Relaxed surfaces of BaAg2P4 (Fddd)

Miller indices refer to the conventional cell with roughly a = 5.5 Å, b = 21.2 Å, c = 10.2 Å. A slab's termination, or an adsorbate's site, needn't be the most stable one. Unless it was free, the lattice is the bulk crystal's, which may come from another functional.

A (151) slab (16 Ag, 8 Ba and 32 P atoms), relaxed in r2SCAN+rVV10:
56
Lattice="5.9799 0 0 0.6283 16.0437 0 0 0 27.4061" pbc="T T F"
P 4.881 7.948 7.866
P 0.941 10.683 8.134
P 5.01 2.092 8.431
Ag 1.064 13.071 8.633
Ba 2.019 0.703 8.683
P 5.246 14.732 8.847
P 5.153 9.813 8.978
Ba 1.85 7.783 9.198
Ag 3.498 3.883 9.279
Ag 0.303 4.026 9.333
P 4.797 6.236 9.282
Ag 3.034 11.186 9.663
P 3.388 13.743 9.694
P 5.002 0.51 10.012
P 1.941 4.221 11.114
P 4.416 6.887 11.334
Ag 4.618 9.403 11.409
Ba 5.933 12.905 11.72
P 2.886 14.398 11.715
Ag 0.635 0.375 12.022
P 2.413 6.11 12.043
Ag 3.67 0.395 12.192
P 2.641 10.81 12.168
P 2.106 2.407 12.506
Ba 4.995 3.925 12.609
Ag 0.369 7.412 12.889
P 0.691 9.934 12.884
P 3.057 12.67 13.201
P 5.284 0.313 14.206
P 1.671 3.049 14.522
Ag 1.992 5.571 14.517
Ba 3.347 9.058 14.797
P 6.235 10.576 14.9
P 5.701 2.173 15.238
Ag 4.672 12.588 15.214
P 5.928 6.874 15.363
Ag 1.726 12.608 15.384
Ba 2.409 0.078 15.686
P 6.084 14.629 15.691
Ag 3.723 3.58 15.997
P 3.925 6.096 16.072
P 0.421 8.762 16.292
P 3.339 12.473 17.394
Ag 5.308 1.797 17.744
P 5.582 15.284 17.712
P 3.544 6.747 18.125
Ag 2.059 8.957 18.073
Ag 4.844 9.1 18.127
Ba 0.512 5.2 18.208
P 3.189 3.17 18.428
P 3.724 14.294 18.559
Ba 6.322 12.28 18.723
Ag 1.926 15.955 18.773
P 3.331 10.891 18.975
P 1.421 2.3 19.272
P 3.461 5.035 19.54

A (011) slab (24 Ag, 12 Ba and 48 P atoms), relaxed in r2SCAN+rVV10:
84
Lattice="11.245 0 0 0 11.4605 0 0 0 29.8546" pbc="T T F"
Ba 6.783 5.156 8.445
Ba 0.245 10.893 8.444
P 2.258 1.688 9.048
P 7.862 1.783 8.993
P 4.768 7.417 9.044
P 10.415 7.51 8.997
Ag 3.84 3.491 9.312
Ag 3.183 9.219 9.3
Ag 9.646 3.434 9.4
Ag 8.637 9.165 9.403
P 8.85 0.133 10.037
P 9.426 5.859 10.038
P 3.279 0.058 10.074
P 3.745 5.793 10.077
P 6.056 2.433 10.241
P 0.972 8.163 10.245
P 0.483 2.347 10.337
P 6.551 8.075 10.324
P 5.133 0.716 11.169
P 1.895 6.449 11.181
P 7.528 6.362 11.245
P 10.743 0.634 11.251
Ag 0.071 4.707 11.364
Ag 6.961 10.434 11.354
Ag 5.499 4.669 11.555
Ag 1.512 10.398 11.55
Ba 2.783 2.382 12.633
Ba 8.355 2.425 12.561
Ba 4.244 8.135 12.608
Ba 9.923 8.139 12.577
Ag 5.643 0.202 13.663
Ag 11.227 0.205 13.737
Ag 1.409 5.928 13.682
Ag 7.026 5.941 13.729
P 10.754 4.224 13.869
P 7.536 9.947 13.866
P 5.138 4.23 13.975
P 1.878 9.972 13.972
P 0.435 2.506 14.817
P 6.038 2.46 14.846
P 0.963 8.21 14.847
P 6.618 8.226 14.813
P 3.221 4.796 15.042
P 8.876 4.812 15.008
P 9.404 10.516 15.037
P 3.801 10.562 15.008
P 7.961 3.05 15.883
P 4.702 8.791 15.88
P 2.304 3.075 15.989
P 10.33 8.798 15.986
Ag 9.857 1.356 16.118
Ag 2.813 7.081 16.125
Ag 4.197 1.359 16.192
Ag 8.43 7.093 16.173
Ba 5.595 4.887 17.247
Ba 7.056 10.64 17.222
Ba 11.162 4.883 17.278
Ba 1.484 10.597 17.293
Ag 8.327 2.624 18.304
Ag 4.34 8.353 18.299
Ag 2.879 2.588 18.5
Ag 9.768 8.315 18.491
P 10.342 0.927 18.604
P 2.312 6.66 18.61
P 4.706 0.845 18.686
P 7.944 6.573 18.674
P 3.288 4.947 19.53
P 9.357 10.675 19.517
P 8.868 4.859 19.61
P 3.784 10.589 19.614
P 0.99 1.429 19.818
P 6.561 1.503 19.78
P 0.414 7.163 19.817
P 6.094 7.229 19.777
Ag 1.203 3.857 20.451
Ag 6 9.531 20.542
Ag 0.193 9.588 20.454
Ag 6.656 3.803 20.555
P 5.071 5.605 20.811
P 7.582 11.334 20.806
P 10.67 5.512 20.857
P 1.978 11.239 20.861
Ba 9.594 2.129 21.411
Ba 3.057 7.866 21.41
